Relaxed structures from a DFT study of the gas-phase oxidative addition Ru(PhEt) + CH3OH → RuH(CH3O)(PhEt); PhEt: ethylbenzene

They can include metastable forms and fragments. Learned potentials proposed many of the starting structures.

A free molecule (9 C, 14 H, 1 O and 1 Ru atoms, singlet), relaxed in ωB97X-D3(BJ):
25
pbc="F F F"
Ru 0.638 0.788 -0.442
C -1.359 -1.262 1.848
H -0.424 -1.289 2.43
H -2.143 -1.741 2.454
H -1.619 -0.205 1.686
C -1.208 -1.982 0.505
H -0.926 -3.037 0.667
H -2.176 -1.994 -0.02
C -0.18 -1.351 -0.404
C 1.186 -1.194 0.041
H 1.467 -1.545 1.036
C 2.198 -0.67 -0.812
H 3.225 -0.597 -0.453
C 1.827 -0.084 -2.041
H 2.561 0.448 -2.646
C 0.448 -0.041 -2.384
H 0.136 0.51 -3.274
C -0.531 -0.775 -1.625
H -1.578 -0.758 -1.935
C -0.638 3.01 1.116
H -0.81 2.881 2.203
H -1.429 3.683 0.735
H 0.337 3.505 0.977
O -0.726 1.765 0.467
H 1.72 1.935 -0.127

The reactants' complex (9 C, 14 H, 1 O and 1 Ru atoms, triplet), relaxed in ωB97X-D3(BJ):
25
pbc="F F F"
Ru 0.081 -0.196 1.375
C -1.07 -0.984 -2.144
H -1.727 -1.144 -1.274
H -1.121 0.083 -2.415
H -1.471 -1.558 -2.994
C 0.36 -1.415 -1.814
H 0.374 -2.5 -1.622
H 1.009 -1.25 -2.692
C 0.96 -0.713 -0.614
C 1.578 -1.465 0.433
H 1.606 -2.556 0.367
C 2.145 -0.811 1.567
H 2.6 -1.401 2.365
C 2.1 0.612 1.667
H 2.528 1.116 2.536
C 1.51 1.37 0.615
H 1.479 2.461 0.679
C 0.955 0.71 -0.513
H 0.491 1.306 -1.304
C -2.427 1.601 0.655
H -2.178 1.329 -0.378
H -3.506 1.818 0.729
H -1.837 2.486 0.943
O -2.084 0.47 1.462
H -2.354 0.632 2.373
